Relaxed point defects in Sr2Cu2ZrSe5 (C2/m)

Each is one defect in a periodic cell, named by the atoms that it adds and removes. Nearby atoms may have rearranged, and its site needn't be the most stable one. Unless it was free, the lattice is the bulk crystal's, which may come from another functional.

One Se vacancy (Cu10Se24Sr10Zr5, charge +2), loosely relaxed in r2SCAN:
49
Lattice="-4.161 0 8.5574 -6.7919 10.1021 0.0157 -6.7919 -10.1021 0.0157" pbc="T T T"
Se -8.662 -4.008 0.443
Se -1.86 -2.056 0.435
Se -8.622 0.002 0.542
Se -8.627 4.032 0.534
Se -1.878 2.017 0.588
Cu -6.852 -8.069 2.056
Sr -3.653 -0.053 2.341
Sr -10.451 -6.012 2.355
Cu -7.318 -4.045 2.422
Cu -7.302 8.101 2.425
Cu -7.219 0.015 2.484
Sr -10.343 2.022 2.544
Cu -7.217 4.021 2.474
Se -5.941 -6.023 2.626
Se -5.977 -2.042 2.624
Se -12.728 -0.02 2.641
Se -5.886 2.02 2.61
Se -5.982 6.079 2.623
Sr -10.372 -2.051 2.701
Sr -10.359 6.088 2.691
Se -8.871 -4.282 4.295
Se -8.869 0.02 4.294
Se -8.868 4.016 4.292
Se -8.87 8.315 4.291
Sr -7.369 -2.053 5.892
Se -5.007 -0.024 5.945
Sr -7.374 6.089 5.886
Se -11.792 -6.03 5.957
Se -11.765 -2.041 5.959
Se -11.853 2.019 5.972
Sr -7.393 2.022 6.044
Se -11.759 6.075 5.96
Cu -10.523 0.015 6.1
Cu -10.52 4.019 6.107
Sr -7.291 -6.011 6.231
Cu -10.427 -4.046 6.165
Sr -14.084 -0.056 6.24
Cu -10.434 8.094 6.161
Cu -10.866 -8.075 6.511
Se -9.118 0.002 8.041
Se -15.857 2.009 7.994
Se -9.079 -4.011 8.14
Se -9.114 4.031 8.05
Se -15.879 -2.06 8.152
Zr -10.952 -5.918 8.571
Zr -10.95 -1.975 8.571
Zr -10.951 2.022 8.571
Zr -10.951 6.017 8.569
Zr -10.947 9.966 8.57

One Sr vacancy (Cu10Se25Sr9Zr5, charge -2), relaxed in r2SCAN:
49
Lattice="-4.161 0 8.5574 -6.7919 10.1021 0.0157 -6.7919 -10.1021 0.0157" pbc="T T T"
Se -8.656 -4.016 0.497
Se -1.848 -2.016 0.47
Se -8.644 -0.007 0.481
Se -1.852 2.006 0.472
Se -8.658 4.011 0.501
Cu -7.237 -4.035 2.439
Cu -7.254 -0.002 2.406
Cu -7.235 4.034 2.438
Cu -7.271 -8.093 2.475
Sr -10.372 -6.061 2.541
Sr -10.372 6.063 2.546
Cu -7.271 8.094 2.478
Se -5.95 -6.073 2.632
Sr -10.367 -2.026 2.578
Se -5.931 -2.024 2.59
Se -12.711 0 2.566
Sr -3.584 -0.01 2.591
Sr -10.365 2.016 2.574
Se -5.93 2.02 2.592
Se -5.952 6.069 2.626
Se -8.939 -8.091 4.251
Se -8.856 -4.069 4.31
Se -8.838 -0.004 4.292
Se -8.855 4.059 4.307
Se -8.938 8.088 4.253
Sr -7.367 -6.241 5.979
Se -11.837 -6.025 6.018
Se -11.761 -1.975 5.984
Sr -7.365 -2.048 6.031
Se -5.024 -0.001 5.957
Se -11.768 1.962 5.984
Sr -7.366 2.039 6.03
Se -11.827 6.014 6.019
Sr -7.369 6.239 5.977
Cu -10.493 -8.061 6.124
Cu -10.494 8.059 6.126
Cu -10.504 -4.001 6.162
Cu -10.41 -0.004 6.162
Cu -10.494 3.975 6.16
Se -9.095 -4.068 8.105
Se -15.928 -2.064 8.111
Se -9.061 -0.003 8.125
Se -15.928 2.053 8.109
Se -9.095 4.055 8.111
Zr -10.988 -1.999 8.529
Zr -10.982 1.996 8.525
Zr -10.928 -6.089 8.568
Zr -17.709 -0.002 8.561
Zr -10.933 6.084 8.568

One Cu vacancy (Cu9Se25Sr10Zr5, charge -1), loosely relaxed in r2SCAN:
49
Lattice="-4.161 0 8.5574 -6.7919 10.1021 0.0157 -6.7919 -10.1021 0.0157" pbc="T T T"
Se -8.646 -4.039 0.49
Se -1.859 -2.024 0.473
Se -8.66 0 0.482
Se -1.86 2.022 0.475
Se -8.647 4.043 0.492
Cu -7.264 -8.063 2.446
Cu -7.234 -4.028 2.435
Sr -3.584 -0.004 2.44
Cu -7.235 4.028 2.435
Cu -7.264 8.064 2.445
Cu -7.306 0.001 2.492
Sr -10.369 -6.058 2.563
Se -5.937 -6.06 2.606
Se -5.924 -2.012 2.551
Se -12.759 0.002 2.632
Se -5.921 2.013 2.552
Sr -10.37 6.063 2.565
Se -5.94 6.06 2.606
Sr -10.382 -2.006 2.668
Sr -10.378 2.005 2.666
Se -8.897 -8.105 4.292
Se -8.852 -4.074 4.301
Se -8.86 0.001 4.311
Se -8.852 4.07 4.305
Se -8.897 8.106 4.29
Se -11.818 -6.09 5.995
Sr -7.327 -6.089 6.002
Se -11.751 -2.023 5.977
Sr -14.074 -0.005 5.971
Se -5.043 -0.004 5.996
Se -11.753 2.013 5.977
Se -11.817 6.084 5.997
Sr -7.327 6.096 6
Sr -7.457 -2.006 6.059
Sr -7.453 2.004 6.056
Cu -10.491 -8.1 6.162
Cu -10.517 -4.064 6.156
Cu -10.517 4.05 6.156
Cu -10.488 8.089 6.162
Se -9.102 -4.073 8.103
Se -15.886 -2.011 8.126
Se -9.131 0.007 8.068
Se -15.884 2.008 8.123
Se -9.1 4.068 8.103
Zr -10.97 -1.98 8.531
Zr -10.967 1.989 8.531
Zr -10.949 -6.056 8.566
Zr -17.729 0.002 8.571
Zr -10.95 6.061 8.567

One Zr vacancy (Cu10Se25Sr10Zr4, charge -4), relaxed in r2SCAN:
49
Lattice="-4.161 0 8.5574 -6.7919 10.1021 0.0157 -6.7919 -10.1021 0.0157" pbc="T T T"
Se -8.636 -3.971 0.499
Se -1.924 -2.222 0.531
Se -8.661 0.004 0.479
Se -1.929 2.229 0.536
Se -8.633 3.98 0.502
Cu -7.201 -8.092 2.41
Cu -7.23 -4.012 2.431
Cu -7.265 0.002 2.427
Cu -7.226 4.022 2.434
Cu -7.205 8.107 2.41
Sr -10.335 -6.023 2.538
Sr -10.482 -1.956 2.52
Sr -10.481 1.964 2.517
Sr -10.332 6.035 2.531
Se -5.928 -6.033 2.622
Se -5.91 -2.008 2.577
Sr -3.486 0.001 2.584
Se -5.91 2.015 2.579
Se -5.931 6.047 2.622
Se -12.74 0.005 2.871
Se -8.871 -8.004 4.291
Se -8.871 -3.959 4.293
Se -8.873 0.003 4.292
Se -8.873 3.967 4.292
Se -8.874 8.012 4.293
Se -5.004 0.003 5.714
Se -11.815 -6.04 5.962
Se -11.832 -2.013 6.003
Sr -14.249 0.002 5.989
Se -11.832 2.014 6.006
Se -11.815 6.045 5.965
Sr -7.409 6.036 6.045
Sr -7.411 -6.028 6.052
Sr -7.265 -1.957 6.071
Sr -7.264 1.964 6.068
Cu -10.541 -8.1 6.176
Cu -10.516 -4.02 6.152
Cu -10.48 0 6.158
Cu -10.518 4.022 6.152
Cu -10.54 8.104 6.178
Se -9.109 -3.973 8.083
Se -15.813 -2.223 8.05
Se -9.081 0.004 8.104
Se -15.816 2.227 8.051
Se -9.11 3.982 8.084
Zr -10.951 -6.205 8.571
Zr -10.954 -2.063 8.572
Zr -10.95 2.069 8.571
Zr -10.951 6.214 8.57

One Zr vacancy (Cu10Se25Sr10Zr4, charge -3, atomic moments summing to 0.8 μB), relaxed in r2SCAN:
49
Lattice="-4.161 0 8.5574 -6.7919 10.1021 0.0157 -6.7919 -10.1021 0.0157" pbc="T T T"
Se -8.631 -3.977 0.497
Se -1.924 -2.213 0.525
Se -8.657 0.004 0.481
Se -1.922 2.227 0.522
Se -8.628 3.982 0.5
Cu -7.216 -8.112 2.41
Cu -7.229 -4.015 2.437
Cu -7.264 0.001 2.433
Cu -7.226 4.024 2.439
Cu -7.215 8.129 2.41
Sr -10.336 -6.029 2.535
Sr -10.462 -1.954 2.522
Sr -10.459 1.965 2.519
Sr -10.333 6.028 2.53
Se -5.946 -6.051 2.625
Se -5.913 -2.011 2.581
Sr -3.487 0.009 2.557
Se -5.916 2.016 2.582
Se -5.949 6.064 2.632
Se -12.756 0.008 2.899
Se -8.871 -8.018 4.293
Se -8.87 -3.961 4.292
Se -8.872 0.004 4.293
Se -8.872 3.967 4.292
Se -8.874 8.026 4.292
Se -4.99 0.002 5.684
Se -11.795 -6.057 5.958
Se -11.83 -2.015 6
Sr -14.251 0.007 6.02
Se -11.827 2.016 6.003
Sr -7.408 6.029 6.049
Se -11.796 6.062 5.956
Sr -7.409 -6.029 6.054
Cu -10.515 -4.02 6.146
Sr -7.285 -1.955 6.068
Sr -7.283 1.965 6.063
Cu -10.517 4.023 6.146
Cu -10.53 -8.122 6.179
Cu -10.482 -0.001 6.151
Cu -10.527 8.126 6.179
Se -9.114 -3.978 8.085
Se -15.815 -2.216 8.06
Se -9.085 0.004 8.102
Se -15.823 2.224 8.063
Se -9.114 3.982 8.085
Zr -10.952 -6.192 8.571
Zr -10.954 -2.056 8.571
Zr -10.95 2.063 8.571
Zr -10.951 6.2 8.571

One interstitial Sr atom (Cu10Se25Sr11Zr5, charge +2), loosely relaxed in r2SCAN:
51
Lattice="-4.161 0 8.5574 -6.7919 10.1021 0.0157 -6.7919 -10.1021 0.0157" pbc="T T T"
Zr -6.894 -1.842 0.038
Zr -6.884 9.911 0.03
Zr -6.139 -6.082 0.193
Se -8.7 4.037 0.34
Se -1.882 -2.177 0.433
Se -8.671 0.152 0.448
Se -8.766 -3.557 0.569
Se -1.952 1.535 0.556
Sr -9.775 -6.059 1.629
Cu -7.312 4.033 2.223
Cu -7.337 -4.018 2.437
Cu -7.256 0.04 2.397
Se -5.898 2.063 2.37
Se -5.907 6.012 2.367
Cu -7.261 8.034 2.4
Cu -7.336 -8.118 2.459
Se -5.994 -2.02 2.601
Se -12.779 -0.017 2.623
Sr -3.66 -0.048 2.628
Sr -10.462 -1.991 2.666
Sr -10.36 2.015 2.748
Sr -10.355 6.052 2.735
Se -6.082 -6.069 2.765
Sr -4.758 4.038 4.201
Se -9.125 -7.938 4.297
Se -9.117 -4.192 4.304
Se -8.812 -0.025 4.269
Se -8.567 4.034 4.291
Se -8.82 8.092 4.27
Se -11.743 2.006 5.798
Se -11.738 6.061 5.797
Sr -7.315 -6.069 5.927
Se -11.825 -2.057 5.944
Sr -7.351 -2.09 5.878
Se -5.032 0.026 5.933
Sr -14.148 0.06 5.883
Cu -10.443 4.031 5.892
Cu -10.491 -0.062 6.076
Cu -10.492 8.128 6.079
Sr -7.52 1.876 6.21
Sr -7.524 6.194 6.206
Cu -10.604 -8.07 6.428
Cu -10.618 -4.054 6.439
Se -12.088 -6.066 6.956
Se -9.169 4.035 7.928
Se -8.957 -3.981 8.131
Se -15.937 -2.021 8.074
Se -9.146 -0.015 8.057
Se -15.751 1.931 8.147
Zr -11.007 2.029 8.424
Zr -11.01 6.043 8.421

One interstitial Cu atom (Cu11Se25Sr10Zr5, charge +1), relaxed in r2SCAN:
51
Lattice="-4.161 0 8.5574 -6.7919 10.1021 0.0157 -6.7919 -10.1021 0.0157" pbc="T T T"
Se -8.67 -4.017 0.44
Se -1.871 -2.029 0.444
Se -8.701 0.051 0.424
Se -1.906 1.992 0.399
Se -8.662 4.056 0.453
Cu -6.516 -4.045 1.497
Cu -7.306 -8.068 2.371
Cu -7.298 -0.018 2.368
Cu -7.25 4.011 2.404
Cu -7.262 8.069 2.417
Sr -10.355 -6.058 2.479
Sr -10.374 -2.032 2.498
Se -12.765 0.007 2.549
Se -5.953 2.004 2.528
Sr -10.225 6.05 2.518
Se -5.951 6.052 2.519
Se -5.932 -6.09 2.582
Se -5.927 -1.996 2.579
Sr -3.571 -0.006 2.552
Sr -10.38 2.02 2.591
Cu -6.51 -4.04 3.932
Se -8.878 -4.044 4.247
Se -8.871 -0.022 4.249
Se -8.877 -8.065 4.254
Se -8.836 4.038 4.276
Se -8.852 8.07 4.285
Se -11.797 -6.078 5.883
Se -11.812 -2.015 5.875
Se -5.041 -0.032 5.911
Se -11.826 2.037 5.92
Sr -7.37 2.003 5.946
Se -11.851 6.043 5.899
Sr -14.173 0.008 5.964
Sr -7.377 6.053 6.036
Cu -10.498 -8.118 6.077
Sr -7.47 -6.106 6.114
Cu -10.463 -4.044 6.076
Sr -7.474 -1.984 6.119
Cu -10.5 0.014 6.069
Cu -10.501 4.029 6.084
Cu -10.525 8.046 6.09
Se -9.126 4.062 8.043
Se -9.165 -4.034 8.069
Se -15.926 -2.031 8.053
Se -9.152 0.026 8.059
Se -15.939 1.998 8.085
Zr -11.036 -6.202 8.398
Zr -11.061 -1.901 8.399
Zr -4.191 -0.071 8.495
Zr -10.975 2.055 8.509
Zr -10.965 6.04 8.536

One interstitial Zr atom (Cu10Se25Sr10Zr6, charge +4), loosely relaxed in r2SCAN:
51
Lattice="-4.161 0 8.5574 -6.7919 10.1021 0.0157 -6.7919 -10.1021 0.0157" pbc="T T T"
Se -8.696 -0.043 0.338
Se -1.869 1.997 0.349
Se -1.852 -2.054 0.412
Se -8.639 3.972 0.373
Se -8.597 -4.063 0.516
Sr -10.095 5.918 2.233
Cu -7.423 0.118 2.33
Cu -7.36 -8.104 2.373
Sr -10.531 -6.115 2.422
Se -5.92 -1.834 2.387
Sr -3.464 0.08 2.37
Cu -7.303 3.955 2.376
Cu -7.353 8.063 2.428
Se -5.866 -6.186 2.522
Sr -10.571 -2.021 2.53
Se -5.979 1.97 2.501
Zr -7.153 -4.04 2.65
Se -12.861 -0.015 2.604
Sr -10.349 1.883 2.584
Se -6.073 6.019 2.586
Se -8.939 -8.011 4.214
Se -8.863 -0.187 4.229
Se -8.931 3.983 4.201
Se -9.065 8.031 4.22
Se -8.995 -4.092 4.315
Cu -4.752 -2.403 4.275
Se -11.875 -2.068 5.812
Sr -14.229 -0.005 5.848
Sr -7.403 1.95 5.831
Se -11.855 -6.116 5.888
Se -5.036 -0.08 5.91
Se -11.82 1.988 5.867
Se -11.929 6.013 5.921
Sr -7.509 6.001 5.934
Cu -10.517 -0.035 5.99
Cu -10.541 4.024 6.029
Cu -10.503 -8.131 6.06
Sr -7.418 -6.176 6.108
Cu -10.622 -4.088 6.141
Sr -7.479 -2.032 6.231
Cu -10.472 8.079 6.355
Se -9.215 -4.08 8.049
Se -9.164 -0.008 7.985
Se -9.135 4.022 7.992
Se -15.929 1.945 8.067
Se -15.845 -2.087 8.151
Zr -11.019 -1.883 8.242
Zr -10.958 -6.253 8.326
Zr -4.202 -0.072 8.524
Zr -11.004 2.024 8.452
Zr -10.906 6.001 8.569

Se in place of one Sr atom (Cu10Se26Sr9Zr5, charge -2), loosely relaxed in r2SCAN:
50
Lattice="-4.161 0 8.5574 -6.7919 10.1021 0.0157 -6.7919 -10.1021 0.0157" pbc="T T T"
Zr -6.837 2.101 0.036
Se -8.681 -3.989 0.438
Se -1.89 -1.962 0.492
Se -1.883 2.05 0.485
Se -8.691 4.115 0.515
Se -8.65 0.287 0.718
Cu -7.252 -4.035 2.382
Sr -10.309 -1.963 2.414
Se -5.998 -1.989 2.418
Cu -7.257 4.079 2.435
Cu -7.294 -8.135 2.479
Sr -10.292 -6.006 2.5
Cu -7.094 0.162 2.521
Sr -10.45 6.058 2.522
Cu -7.296 8.067 2.482
Se -6.016 -6.058 2.629
Se -12.74 -0.018 2.583
Sr -3.615 0.013 2.643
Se -5.837 2.165 2.6
Se -5.926 6.102 2.614
Sr -10.462 2.031 2.715
Se -9.001 8.02 4.214
Se -8.935 -8.053 4.277
Se -8.841 -3.999 4.285
Se -8.765 0.007 4.277
Se -8.885 4.049 4.29
Se -11.286 -2.162 5.597
Se -5.067 -0.01 5.949
Sr -7.356 -6.232 6.004
Se -11.895 -6.134 6.015
Se -11.759 1.993 6.002
Se -11.867 6.042 5.994
Sr -7.433 6.13 5.952
Cu -10.484 -8.139 6.149
Cu -10.366 -4.391 6.119
Sr -7.398 -2.034 6.109
Cu -10.31 0.075 6.108
Sr -7.435 2.026 6.081
Cu -10.521 8.045 6.094
Cu -10.512 4.011 6.16
Se -13.207 -1.235 6.625
Se -9.179 -3.985 8.115
Se -16.017 -1.989 8.118
Se -9.138 0.073 8.146
Se -15.946 2.088 8.142
Se -9.105 4.156 8.097
Zr -11.182 -1.873 8.348
Zr -4.187 0.022 8.547
Zr -10.942 -6.076 8.552
Zr -10.972 6.127 8.568

Se in place of one Cu atom (Cu9Se26Sr10Zr5, charge +3), loosely relaxed in r2SCAN:
50
Lattice="-4.161 0 8.5574 -6.7919 10.1021 0.0157 -6.7919 -10.1021 0.0157" pbc="T T T"
Zr -0.03 -0.001 0.045
Zr -6.779 -6.177 0.058
Zr -6.88 -2.252 0.067
Zr -6.881 2.249 0.071
Zr -6.778 6.173 0.059
Se -8.662 0 0.442
Se -8.681 -4.129 0.519
Se -1.876 -1.974 0.546
Se -1.877 1.971 0.545
Se -8.677 4.125 0.517
Cu -7.009 0 2.11
Sr -10.363 -2.048 2.366
Sr -10.363 2.047 2.362
Cu -7.237 -8.132 2.481
Cu -7.273 -4.014 2.482
Cu -7.273 4.015 2.483
Cu -7.236 8.132 2.481
Se -5.979 -6.074 2.627
Se -5.905 -2.016 2.559
Se -5.906 2.016 2.562
Se -5.977 6.074 2.628
Sr -10.381 -6.042 2.705
Se -12.652 0 2.735
Sr -10.38 6.038 2.702
Sr -3.541 -0.001 2.817
Se -8.592 0 4.119
Se -8.875 -3.898 4.296
Se -8.876 3.894 4.296
Se -8.812 -8.052 4.357
Se -8.814 8.05 4.356
Se -10.609 -0.001 5.476
Se -11.777 -6.073 5.995
Sr -7.464 -5.951 6.005
Se -11.864 -2.241 6.046
Se -4.973 -0.004 5.998
Se -11.859 2.234 6.046
Sr -7.466 5.946 6.003
Se -11.778 6.068 5.997
Cu -10.483 -8.071 6.147
Sr -7.27 -2.051 6.126
Sr -14.199 -0.002 6.103
Sr -7.269 2.05 6.124
Cu -10.482 8.064 6.149
Cu -10.427 -4.109 6.162
Cu -10.425 4.106 6.166
Se -9.43 0 7.649
Se -15.899 -1.999 8.122
Se -15.899 1.993 8.12
Se -9.11 -4.077 8.155
Se -9.109 4.07 8.158

Se in place of one Zr atom (Cu10Se26Sr10Zr4, charge -2), relaxed in r2SCAN:
50
Lattice="-4.161 0 8.5574 -6.7919 10.1021 0.0157 -6.7919 -10.1021 0.0157" pbc="T T T"
Se -8.787 -7.475 0.536
Se -8.61 -3.917 0.464
Se -8.645 0.001 0.462
Se -8.608 3.919 0.463
Se -8.781 7.48 0.532
Se -0.865 -0.002 0.752
Cu -7.203 -8.212 2.219
Cu -7.202 8.213 2.222
Cu -7.223 -4.035 2.414
Cu -7.267 0.002 2.426
Sr -3.533 -0.002 2.409
Sr -10.353 2.001 2.446
Cu -7.222 4.038 2.413
Sr -10.352 -2.003 2.451
Se -5.971 -6.105 2.602
Se -5.923 -1.993 2.588
Se -5.92 1.996 2.589
Se -5.971 6.108 2.598
Sr -10.451 -6.017 2.732
Sr -10.451 6.024 2.727
Se -12.753 0.001 3.073
Se -8.894 -8.109 4.254
Se -8.848 -3.973 4.269
Se -8.89 0.001 4.266
Se -8.849 3.974 4.267
Se -8.898 8.11 4.252
Se -11.78 -6.031 5.906
Se -11.781 6.03 5.908
Sr -7.366 6.075 5.944
Sr -7.368 -6.065 5.95
Se -11.822 -1.991 5.975
Sr -7.313 -1.985 6.023
Se -11.824 1.99 5.974
Sr -7.311 1.984 6.024
Cu -10.517 -8.108 6.11
Cu -10.487 -4.005 6.097
Cu -10.488 4.004 6.095
Cu -10.515 8.101 6.117
Sr -14.34 -0.006 6.151
Cu -10.476 0 6.151
Se -5.046 -0.002 6.263
Se -15.791 -2.284 8.016
Se -15.792 2.279 8.012
Se -9.08 3.948 8.05
Se -9.082 -3.944 8.054
Se -9.059 -0.002 8.078
Zr -10.822 -6.021 8.466
Zr -10.955 -2.036 8.548
Zr -10.95 2.034 8.546
Zr -10.82 6.018 8.463

Se in place of one Zr atom (Cu10Se26Sr10Zr4, charge -4), loosely relaxed in r2SCAN:
50
Lattice="-4.161 0 8.5574 -6.7919 10.1021 0.0157 -6.7919 -10.1021 0.0157" pbc="T T T"
Zr -6.791 -2.075 0.038
Zr -6.745 2.04 0.05
Se -2.141 -2.517 0.347
Se -2.133 2.493 0.353
Se -8.636 -3.955 0.507
Se -8.698 -0.015 0.527
Se -8.616 3.96 0.499
Se -13.446 -0.068 1.519
Cu -7.472 -7.903 2.233
Sr -3.172 -0.01 2.16
Cu -7.471 7.862 2.225
Cu -7.183 -3.97 2.421
Sr -10.522 -1.938 2.443
Cu -7.263 -0.001 2.432
Sr -10.367 2.026 2.376
Cu -7.184 3.955 2.424
Se -5.972 -6.072 2.568
Sr -10.409 -6.022 2.568
Se -5.864 -1.959 2.618
Se -5.861 1.951 2.642
Sr -10.417 6.034 2.596
Se -5.977 6.053 2.573
Se -12.369 0.167 3.607
Se -8.884 -8.089 4.211
Se -8.905 -3.933 4.224
Se -8.882 3.958 4.244
Se -8.859 8.094 4.219
Se -8.87 0.012 4.286
Se -11.785 -6.002 5.839
Se -11.792 5.991 5.834
Sr -7.43 -6.035 5.924
Sr -7.215 -1.962 5.911
Sr -7.203 1.961 5.918
Sr -7.392 6.036 5.942
Se -4.987 -0.005 5.996
Cu -10.547 -8.068 6.114
Cu -10.536 -3.954 6.08
Se -11.904 -1.999 6.111
Cu -10.528 0.009 6.093
Cu -10.534 3.945 6.078
Cu -10.545 8.054 6.103
Sr -14.462 0.008 6.205
Se -11.914 1.998 6.162
Se -9.169 -3.976 8.032
Se -15.807 -2.36 7.961
Se -9.11 -0.014 8.047
Se -15.809 2.35 7.969
Se -9.159 3.965 8.034
Zr -11 -6.101 8.488
Zr -10.994 6.09 8.477

Se in place of one Zr atom (Cu10Se26Sr10Zr4, charge -3, atomic moments summing to 0.8 μB), loosely relaxed in r2SCAN:
50
Lattice="-4.161 0 8.5574 -6.7919 10.1021 0.0157 -6.7919 -10.1021 0.0157" pbc="T T T"
Se -2.155 -2.58 0.358
Se -8.574 3.933 0.429
Se -8.653 -3.923 0.48
Se -8.665 0 0.48
Se -2.009 2.468 0.512
Se -13.695 -0.212 1.41
Cu -7.552 7.754 2.295
Cu -7.288 -8.07 2.384
Cu -7.221 -3.986 2.398
Cu -7.263 0.004 2.419
Sr -3.349 -0.005 2.354
Sr -10.249 2.1 2.37
Cu -7.194 3.98 2.388
Sr -10.48 -1.925 2.476
Sr -10.405 -6.018 2.606
Se -5.964 -6.034 2.57
Se -5.901 -1.973 2.553
Se -5.876 1.971 2.56
Se -5.944 6.05 2.551
Sr -10.447 6.045 2.69
Se -12.518 0.351 3.382
Se -8.897 -3.931 4.232
Se -8.888 0.039 4.249
Se -8.902 -8.049 4.267
Se -8.823 3.987 4.257
Se -8.852 8.095 4.273
Se -4.989 0.003 5.817
Se -11.776 5.997 5.829
Se -11.815 -6.019 5.889
Sr -7.23 -1.955 5.904
Sr -7.415 -6.025 5.975
Se -11.879 -1.972 5.975
Se -11.876 1.975 6.031
Sr -7.256 1.961 6.022
Sr -7.387 6.051 5.999
Cu -10.555 -3.972 6.075
Cu -10.476 0 6.113
Cu -10.51 3.941 6.069
Cu -10.572 -8.072 6.178
Sr -14.452 0.024 6.228
Cu -10.574 8.07 6.171
Se -9.163 -3.973 8.012
Se -15.811 -2.311 7.998
Se -9.049 -0.019 8.036
Se -15.835 2.303 8.029
Se -9.106 3.953 8.015
Zr -10.944 -6.065 8.495
Zr -10.971 -2.065 8.528
Zr -10.879 2.016 8.543
Zr -10.972 6.084 8.474

Sr in place of one Se atom (Cu10Se24Sr11Zr5, charge +2), loosely relaxed in r2SCAN:
50
Lattice="-4.161 0 8.5574 -6.7919 10.1021 0.0157 -6.7919 -10.1021 0.0157" pbc="T T T"
Zr -6.804 -6.019 0.019
Zr -6.802 6.016 0.019
Sr -9.591 0.004 0.131
Zr -6.512 -2.073 0.205
Zr -6.511 2.07 0.206
Se -1.813 -2.012 0.39
Se -1.812 2.008 0.391
Se -8.579 -3.928 0.537
Se -8.58 3.924 0.538
Cu -7.195 -0.001 1.955
Cu -7.229 -8.049 2.36
Se -12.641 0 2.405
Sr -3.554 0.001 2.425
Cu -7.229 8.05 2.359
Sr -10.349 -5.983 2.485
Cu -7.301 -3.938 2.539
Cu -7.301 3.94 2.54
Sr -10.347 5.976 2.484
Se -6.023 -5.993 2.623
Se -6.023 5.993 2.624
Se -5.893 -2.001 2.747
Se -5.896 2 2.749
Sr -10.684 -2.138 3.337
Sr -10.685 2.138 3.341
Se -8.774 -0.002 4.106
Se -8.912 -7.987 4.158
Se -8.913 7.983 4.158
Se -8.86 -4.11 4.425
Se -8.861 4.107 4.426
Sr -13.98 0.002 5.08
Se -4.913 -0.001 5.813
Sr -7.266 -2.019 5.943
Sr -7.266 2.019 5.944
Se -11.754 -6.01 6.006
Cu -10.342 -0.003 6.007
Se -11.754 6.006 6.009
Cu -10.425 -8.055 6.077
Sr -7.357 -6.108 6.084
Sr -7.359 6.098 6.086
Cu -10.426 8.052 6.078
Cu -10.508 -3.946 6.245
Cu -10.508 3.943 6.247
Se -11.878 -1.883 6.293
Se -11.876 1.877 6.293
Se -8.963 -0.003 8.013
Se -9.009 -4.086 8.12
Se -15.889 -2.054 8.082
Se -15.888 2.05 8.08
Se -9.008 4.079 8.123
Zr -4.217 0 8.325

Sr in place of one Se atom (Cu10Se24Sr11Zr5, charge +4), loosely relaxed in r2SCAN:
50
Lattice="-4.161 0 8.5574 -6.7919 10.1021 0.0157 -6.7919 -10.1021 0.0157" pbc="T T T"
Zr -6.853 5.97 0.047
Zr -6.848 -1.947 0.051
Zr -6.84 2.009 0.105
Se -1.937 -2.109 0.446
Se -8.748 -3.96 0.473
Se -8.65 -0.018 0.694
Se -8.628 4.025 0.737
Se -1.848 2.044 0.757
Cu -6.228 -8.086 1.156
Sr -3.834 -0.125 2.269
Sr -3.882 4.145 2.257
Se -5.784 -6.06 2.382
Cu -7.35 -4.18 2.433
Cu -7.361 8.2 2.426
Se -12.636 0.013 2.479
Cu -7.251 -0.056 2.619
Se -6.058 -2.135 2.661
Sr -10.194 2 2.665
Se -5.961 1.992 2.662
Cu -7.238 4.035 2.677
Se -6.084 6.144 2.676
Sr -10.375 -2.116 2.832
Sr -10.31 6.131 2.828
Sr -7.637 -7.965 3.788
Se -8.785 -4.71 4.307
Se -8.833 8.614 4.309
Se -8.889 -0.023 4.419
Se -8.908 4.012 4.44
Se -11.878 -6.047 5.911
Sr -7.381 -2.138 5.862
Se -5.091 -0.067 5.926
Sr -7.382 6.122 5.853
Se -11.725 -2.071 5.951
Se -12.088 2.013 5.995
Se -11.766 6.058 5.969
Cu -10.403 -4.122 6.053
Cu -10.65 0.076 6.127
Cu -10.664 3.942 6.147
Cu -10.426 8.08 6.081
Sr -7.447 1.999 6.195
Cu -10.927 -8.097 6.411
Sr -14.075 -0.251 6.587
Sr -7.315 -5.875 6.695
Se -15.835 1.93 7.767
Se -9.179 -3.924 8.124
Se -15.954 -2.176 8.15
Se -9.227 0.033 8.053
Se -9.227 3.98 8.06
Zr -11.1 -5.769 8.432
Zr -11.031 9.798 8.441

Sr in place of one Cu atom (Cu9Se25Sr11Zr5, charge +1), loosely relaxed in r2SCAN:
50
Lattice="-4.161 0 8.5574 -6.7919 10.1021 0.0157 -6.7919 -10.1021 0.0157" pbc="T T T"
Zr -6.783 -6.106 0.071
Zr -6.772 -2.143 0.104
Zr -13.577 0 0.068
Zr -6.769 2.14 0.106
Zr -6.784 6.105 0.072
Se -8.577 -0.003 0.419
Se -1.809 -1.988 0.536
Se -1.808 1.986 0.536
Se -8.613 -4.143 0.563
Se -8.611 4.14 0.563
Cu -7.032 0 2.219
Sr -10.215 -2.035 2.282
Sr -10.214 2.031 2.281
Sr -3.552 -0.002 2.441
Cu -7.179 -8.125 2.502
Cu -7.224 -4.082 2.514
Cu -7.224 4.083 2.515
Cu -7.18 8.128 2.501
Se -5.893 -6.103 2.638
Sr -10.356 -6.017 2.61
Se -5.861 -2.068 2.601
Se -5.863 2.066 2.604
Sr -10.354 6.013 2.608
Se -5.894 6.103 2.637
Se -12.574 0 2.716
Se -8.48 -0.004 4.07
Se -8.901 -8.08 4.265
Se -8.942 -3.875 4.292
Se -8.943 3.87 4.293
Se -8.902 8.077 4.264
Sr -10.842 -0.001 5.403
Se -11.799 -6.072 6.035
Sr -7.594 -5.925 5.985
Se -4.947 -0.001 6.04
Sr -7.596 5.924 5.987
Se -11.797 6.068 6.034
Cu -10.482 -8.055 6.148
Sr -7.291 -1.999 6.077
Sr -14.436 -0.002 6.125
Sr -7.292 1.996 6.076
Cu -10.483 8.053 6.147
Cu -10.507 -4.035 6.172
Se -12.156 -2.308 6.241
Se -12.159 2.303 6.245
Cu -10.51 4.03 6.172
Se -9.206 -0.003 7.941
Se -9.09 -4.063 8.12
Se -15.893 -2.024 8.125
Se -15.893 2.017 8.126
Se -9.091 4.055 8.121
